Relaxed structures: P-3m1 Ge2Sb2Te5(0001) on P63mc InN(0001)A

3 cells of Ge2Sb2Te5(0001) on 4 of InN(0001)A, with [01-10] along [11-20]; the film is strained by −3.7% and −3.7% in the plane and +3.8% along its normal. The learned potential PET-MAD placed the film on the substrate, for up to three pairs of terminations. DFT then relaxed up to 6 Å on each side of the interface, with the rest of the substrate held and the rest of the film rigid, and the same atoms of each slab alone.

The strained slab of P-3m1 Ge2Sb2Te5(0001) alone (12 Ge, 12 Sb and 30 Te atoms), relaxed in r2SCAN+rVV10:
54
Lattice="7.0808 0 0 -3.5404 6.1322 0 0 0 46.08" pbc="T T F"
Te 2.856 1.38 6.687
Te -0.685 3.424 6.687
Te 2.856 5.468 6.687
Sb 0.498 1.379 8.46
Sb 4.039 3.423 8.46
Sb 0.498 5.467 8.46
Te 5.213 1.381 10.555
Te 1.672 3.426 10.555
Te -1.868 5.47 10.555
Ge 2.852 1.378 12.27
Ge -0.688 3.422 12.27
Ge 2.852 5.466 12.27
Te 0.491 1.379 14.049
Te 4.032 3.423 14.049
Te 0.491 5.467 14.049
Ge 5.21 1.378 15.827
Ge 1.669 3.422 15.827
Ge -1.871 5.466 15.827
Te 2.849 1.378 17.546
Te -0.691 3.422 17.546
Te 2.849 5.466 17.546
Sb 0.489 1.378 19.65
Sb 4.03 3.422 19.65
Sb 0.489 5.466 19.65
Te 5.209 1.377 21.421
Te 1.669 3.421 21.421
Te -1.872 5.465 21.421
Te 2.856 1.379 24.65
Te -0.685 3.423 24.65
Te 2.856 5.468 24.65
Sb 0.495 1.382 26.424
Sb 4.035 3.426 26.424
Sb 0.495 5.47 26.424
Te 5.214 1.379 28.532
Te 1.673 3.423 28.532
Te -1.867 5.467 28.532
Ge 2.852 1.378 30.249
Ge -0.688 3.422 30.249
Ge 2.852 5.466 30.249
Te 0.491 1.379 32.029
Te 4.032 3.423 32.029
Te 0.491 5.467 32.029
Ge 5.21 1.378 33.806
Ge 1.669 3.422 33.806
Ge -1.871 5.466 33.806
Te 2.851 1.38 35.52
Te -0.69 3.424 35.52
Te 2.851 5.468 35.52
Sb 0.495 1.382 37.617
Sb 4.035 3.426 37.617
Sb 0.495 5.47 37.617
Te 5.213 1.379 39.393
Te 1.673 3.422 39.393
Te -1.868 5.467 39.393

The interface (12 Ge, 32 In, 32 N, 12 Sb and 30 Te atoms), relaxed in r2SCAN+rVV10:
118
Lattice="7.0808 0 0 -3.5404 6.1322 0 0 0 71.68" pbc="T T F"
In 5.3 1.017 6.818
N 5.31 1.019 9.009
N 1.77 1.018 9.224
N -0.001 4.084 9.219
N 3.542 4.084 9.224
In -1.77 5.106 9.631
In 0.01 2.048 9.686
In 3.529 2.047 9.69
In 1.77 5.094 9.688
N -0.009 2.038 11.887
N 3.55 2.038 11.889
N -1.771 5.11 11.873
N 1.77 5.12 11.889
In 1.77 1.017 12.506
In 5.311 1.021 12.538
In -0.004 4.089 12.507
In 3.545 4.089 12.507
N 1.77 1.022 14.695
N 5.311 1.022 14.695
N 0 4.088 14.695
N 3.54 4.088 14.695
In 0 2.044 15.389
In 3.54 2.044 15.389
In -1.77 5.11 15.389
In 1.77 5.11 15.389
N 0 2.044 17.557
N 3.54 2.044 17.557
N -1.77 5.11 17.557
N 1.77 5.11 17.557
In 1.77 1.022 18.251
In 5.311 1.022 18.251
In 0 4.088 18.251
In 3.54 4.088 18.251
N 1.77 1.022 20.418
N 5.311 1.022 20.418
N 0 4.088 20.418
N 3.54 4.088 20.418
In 0 2.044 21.112
In 3.54 2.044 21.112
In -1.77 5.11 21.112
In 1.77 5.11 21.112
N 0 2.044 23.28
N 3.54 2.044 23.28
N -1.77 5.11 23.28
N 1.77 5.11 23.28
In 1.77 1.022 23.974
In 5.311 1.022 23.974
In 0 4.088 23.974
In 3.54 4.088 23.974
N 5.312 1.035 26.113
N 1.761 1.046 26.161
N 0.01 4.078 26.157
N 3.527 4.075 26.152
In -1.774 5.115 26.721
In 1.772 5.157 26.838
In -0.043 2.027 26.892
In 3.572 2.02 26.874
N -1.772 5.124 28.939
N 3.573 2.038 29.045
N 1.784 5.199 28.997
N -0.036 2.062 29.082
In 1.769 1.08 29.428
In 0.054 4.121 29.376
In 3.501 4.088 29.372
Te 5.486 1.591 31.919
Te 1.971 3.648 32.219
Te -1.57 5.728 32.229
Sb 3.251 1.605 33.895
Sb 3.083 5.783 33.906
Sb -0.452 3.524 33.957
Te 0.796 1.625 36.004
Te 4.313 3.693 36.017
Te 0.771 5.681 36.014
Ge 5.5 1.617 37.725
Ge 1.959 3.661 37.725
Ge -1.581 5.705 37.725
Te 3.139 1.618 39.504
Te -0.402 3.662 39.504
Te 3.139 5.706 39.504
Ge 0.776 1.617 41.282
Ge 4.316 3.661 41.282
Ge 0.776 5.705 41.282
Te 5.496 1.617 43.001
Te 1.956 3.661 43.001
Te -1.584 5.705 43.001
Sb 3.136 1.617 45.105
Sb -0.404 3.662 45.105
Sb 3.136 5.706 45.105
Te 0.776 1.616 46.877
Te 4.316 3.66 46.877
Te 0.776 5.704 46.877
Te 5.503 1.619 50.105
Te 1.962 3.663 50.105
Te -1.578 5.707 50.105
Sb 3.142 1.621 51.879
Sb -0.398 3.665 51.879
Sb 3.142 5.709 51.879
Te 0.78 1.618 53.987
Te 4.321 3.662 53.987
Te 0.78 5.706 53.987
Ge 5.5 1.617 55.704
Ge 1.959 3.661 55.704
Ge -1.581 5.705 55.704
Te 3.139 1.618 57.484
Te -0.402 3.662 57.484
Te 3.139 5.706 57.484
Ge 0.776 1.617 59.261
Ge 4.316 3.661 59.261
Ge 0.776 5.705 59.261
Te 5.498 1.619 60.976
Te 1.958 3.663 60.976
Te -1.583 5.707 60.976
Sb 3.142 1.622 63.072
Sb -0.398 3.666 63.072
Sb 3.142 5.71 63.072
Te 0.779 1.618 64.848
Te 4.32 3.662 64.848
Te 0.779 5.706 64.848
